Relaxed point defects in In4GeS4 (Pa-3)

Each is one defect in a periodic cell, named by the atoms that it adds and removes. Nearby atoms may have rearranged, and its site needn't be the most stable one. Unless it was free, the lattice is the bulk crystal's, which may come from another functional.

One interstitial Cd atom (CdGe8In32S32, charge +2), relaxed in r2SCAN:
73
Lattice="12.3044 0 0 0 12.3044 0 0 0 12.3044" pbc="T T T"
In 6.946 8.941 0.428
In 11.434 2.56 0.47
Cd 1.356 5.168 0.519
In 8.814 5.788 0.686
In 9.489 11.806 0.756
S 7.06 11.355 0.936
S 9.066 2.015 0.951
S 9.329 8.238 0.954
S 11.236 5.035 1.086
Ge 1.227 1.167 1.261
Ge 4.979 7.429 1.266
S 5.185 3.025 2.108
S 0.957 9.132 2.086
In 3.42 8.946 2.728
In 2.763 2.606 2.821
In 5.719 5.403 2.779
In 0.406 11.507 2.812
S 2.002 5.092 3.029
S 4.054 11.39 3.021
S 8.242 5.189 3.077
S 10.201 11.325 3.133
In 8.847 2.715 3.406
In 9.521 8.88 3.428
In 6.577 11.554 3.378
In 11.761 5.337 3.559
S 11.311 2.935 4.088
S 7.071 9.171 4.057
Ge 7.374 1.208 4.944
Ge 11.048 7.418 4.967
S 5.207 5.2 5.201
S 3.128 8.243 5.176
S 0.941 11.362 5.232
S 3.02 2.081 5.266
In 3.382 11.86 5.417
In 2.818 5.763 5.459
In 5.417 2.766 5.747
In 0.749 8.934 5.721
In 11.526 3.304 6.59
In 6.906 9.52 6.578
In 8.926 0.401 6.912
In 9.545 6.565 6.932
S 7.122 7.075 7.037
S 11.366 0.894 7.126
S 9.181 4.053 7.122
S 9.289 10.19 7.093
Ge 1.201 4.869 7.342
Ge 4.946 11.093 7.374
S 0.937 9.258 8.241
S 5.205 3.136 8.264
In 2.738 3.35 8.81
In 0.414 6.871 8.85
In 5.732 0.75 8.938
In 3.39 9.621 8.852
S 4.128 7.16 9.001
S 2.087 0.935 9.208
S 8.244 0.926 9.297
S 10.238 7.07 9.319
In 6.637 6.892 9.45
In 9.573 9.536 9.54
In 11.873 0.733 9.55
In 8.926 3.364 9.563
S 7.125 9.246 10.215
S 11.369 3.113 10.289
Ge 7.377 4.902 11
Ge 11.037 11.067 11.068
S 3.128 4.223 11.271
S 1.117 7.182 11.276
S 3.131 10.206 11.344
S 5.203 0.954 11.373
In 3.658 6.845 11.388
In 2.79 0.419 11.579
In 5.475 3.349 11.925
In 0.738 9.617 11.92

One interstitial Cd atom (CdGe8In32S32, charge +4), relaxed in r2SCAN:
73
Lattice="12.3044 0 0 0 12.3044 0 0 0 12.3044" pbc="T T T"
In 11.754 2.69 0.174
S 9.295 1.946 0.275
In 6.877 8.944 0.366
In 9.609 11.731 0.67
S 9.345 8.423 0.838
S 7.149 11.384 0.808
S 11.212 5.069 0.983
Ge 1.309 1.218 1.258
Ge 4.935 7.412 1.25
Cd 9.062 3.702 1.905
S 5.237 3.07 2.161
S 0.936 9.176 2.15
In 2.76 2.806 2.73
In 3.419 8.945 2.729
In 5.663 5.473 2.847
In 0.419 11.581 2.789
S 4.08 11.407 2.875
S 1.972 5.216 3.033
S 10.206 11.413 3.089
In 6.605 11.565 3.196
In 9.603 8.95 3.382
In 11.792 5.381 3.459
S 8.104 5.22 3.554
S 7.141 9.2 3.936
S 10.948 3.028 4.144
Ge 11.078 7.434 4.923
In 8.514 3.246 5.048
Ge 7.053 0.902 5.233
S 2.871 2.11 5.183
S 3.186 8.29 5.205
S 0.989 11.368 5.217
In 3.397 11.917 5.248
S 5.114 5.234 5.267
In 2.709 5.796 5.386
In 0.807 8.932 5.634
In 5.165 2.827 5.802
In 7.02 9.555 6.451
In 11.676 3.344 6.628
Ge 5.511 11.704 6.817
In 9.51 6.666 6.895
In 9.038 0.278 6.96
S 11.422 0.906 7.016
S 7.077 7.123 6.968
S 9.427 10.093 7.061
S 9.265 4.113 7.275
Ge 1.297 4.916 7.4
S 0.816 9.238 8.203
S 5.252 3.23 8.293
In 2.786 3.395 8.931
In 5.768 0.851 8.984
In 0.352 6.794 8.961
S 2.205 0.911 9.146
S 4.043 6.94 9.162
S 8.305 0.76 9.314
In 2.977 9.125 9.308
In 11.999 0.699 9.437
In 6.589 6.853 9.387
S 10.159 7.072 9.415
In 9.514 9.612 9.568
In 8.97 3.103 9.87
S 11.517 3.163 10.011
S 7.06 9.224 10.135
Ge 7.359 4.872 10.931
Ge 11.153 11.055 10.991
S 5.265 0.951 11.393
S 3.028 3.995 11.411
S 0.984 7.101 11.362
S 3.182 10.227 11.458
In 2.822 0.49 11.554
In 3.395 6.468 11.653
In 5.418 3.375 11.968
In 9.358 6.224 12.006
In 0.721 9.521 11.981

One interstitial Cd atom (CdGe8In32S32), loosely relaxed in r2SCAN:
73
Lattice="12.3044 0 0 0 12.3044 0 0 0 12.3044" pbc="T T T"
In 11.614 2.798 0.487
In 6.963 8.962 0.548
In 9.58 11.89 0.816
In 8.957 5.728 0.875
S 9.228 2.107 0.99
S 11.411 5.225 1.027
S 9.339 8.252 1.026
S 7.141 11.402 0.998
Ge 1.247 1.215 1.267
Ge 4.974 7.399 1.313
S 1.003 9.192 2.149
S 5.249 3.064 2.158
In 2.759 2.78 2.68
In 3.45 8.894 2.822
In 5.803 5.433 2.868
In 0.49 11.571 2.853
S 2.158 5.228 3.115
S 4.127 11.335 3.126
S 10.27 11.391 3.196
S 8.303 5.218 3.281
In 8.978 2.76 3.449
In 11.936 5.412 3.441
In 6.648 11.551 3.421
In 9.643 8.935 3.467
S 11.443 3.007 4.077
S 7.172 9.168 4.087
Ge 7.477 1.212 4.937
Ge 11.131 7.396 4.964
S 2.915 2.042 5.111
S 5.273 5.085 5.332
S 3.198 8.199 5.278
S 0.966 11.325 5.291
In 5.305 2.563 5.496
In 2.839 5.689 5.51
In 3.384 11.854 5.495
In 0.813 8.89 5.782
In 11.662 3.354 6.585
In 6.957 9.618 6.574
In 9.608 6.617 6.945
In 8.954 0.48 6.993
S 9.315 4.107 7.111
S 9.337 10.263 7.13
S 11.395 0.947 7.172
S 7.188 7.248 7.238
Ge 1.27 4.918 7.47
Ge 4.929 11.004 7.453
S 4.807 2.591 8.05
In 6.641 4.536 7.966
S 0.992 9.245 8.301
In 0.437 6.885 9.01
In 3.439 9.485 8.957
In 5.808 0.524 9.096
In 2.555 3.312 9.07
S 2.074 0.836 9.26
S 8.262 0.959 9.343
S 4.159 7.064 9.275
S 10.241 7.146 9.338
In 11.88 0.731 9.624
In 9.59 9.613 9.586
Cd 9.126 3.406 9.7
In 6.679 7.061 9.757
S 11.586 3.135 10.301
S 7.138 9.439 10.334
Ge 7.526 4.938 11.11
Ge 11.1 11.058 11.146
S 0.998 7.082 11.431
S 3.18 10.184 11.414
S 5.223 0.971 11.466
S 3.079 4.049 11.452
In 2.805 0.393 11.63
In 3.426 6.568 11.644
In 5.504 3.428 11.916
In 0.788 9.521 11.93

One interstitial Cd atom (CdGe8In32S32, charge +1, atomic moments summing to 0.6 μB), loosely relaxed in r2SCAN:
73
Lattice="12.3044 0 0 0 12.3044 0 0 0 12.3044" pbc="T T T"
In 6.94 8.947 0.43
In 11.445 2.604 0.47
Cd 1.394 5.023 0.515
In 8.811 5.795 0.709
In 9.497 11.809 0.764
S 9.079 2.023 0.949
S 7.062 11.366 0.935
S 9.324 8.264 0.954
S 11.224 5.081 1.056
Ge 1.22 1.179 1.264
Ge 4.974 7.425 1.262
S 5.18 3.027 2.115
S 0.955 9.127 2.097
In 3.422 8.946 2.732
In 2.749 2.642 2.816
In 5.71 5.408 2.797
In 0.414 11.506 2.815
S 4.052 11.397 3.013
S 2.021 5.128 3.052
S 8.226 5.197 3.112
S 10.206 11.335 3.143
In 8.854 2.73 3.402
In 9.524 8.89 3.428
In 6.576 11.559 3.374
In 11.778 5.352 3.523
S 11.315 2.952 4.076
S 7.065 9.175 4.054
Ge 7.385 1.211 4.931
Ge 11.056 7.417 4.957
S 5.21 5.204 5.219
S 3.154 8.281 5.194
S 0.939 11.361 5.24
S 3.021 2.081 5.26
In 3.379 11.858 5.415
In 2.804 5.784 5.46
In 5.425 2.766 5.721
In 0.76 8.929 5.728
In 11.532 3.329 6.588
In 6.895 9.521 6.577
In 8.925 0.407 6.911
In 9.548 6.566 6.924
S 7.123 7.081 7.037
S 11.359 0.91 7.119
S 9.174 4.055 7.108
S 9.282 10.193 7.093
Ge 1.213 4.874 7.362
Ge 4.94 11.092 7.379
S 5.234 3.115 8.23
S 0.927 9.245 8.249
In 2.757 3.312 8.778
In 5.742 0.741 8.943
In 0.409 6.851 8.893
In 3.376 9.623 8.856
S 4.11 7.165 9.01
S 2.083 0.888 9.196
S 8.252 0.928 9.299
S 10.215 7.074 9.318
In 11.869 0.728 9.543
In 6.622 6.884 9.452
In 9.562 9.539 9.544
In 8.922 3.38 9.56
S 7.114 9.248 10.214
S 11.369 3.107 10.28
Ge 7.375 4.905 11.018
Ge 11.042 11.061 11.073
S 3.178 4.209 11.196
S 1.087 7.141 11.318
S 5.197 0.933 11.375
In 3.624 6.823 11.398
S 3.133 10.194 11.352
In 2.779 0.412 11.578
In 5.477 3.335 11.921
In 0.737 9.585 11.918
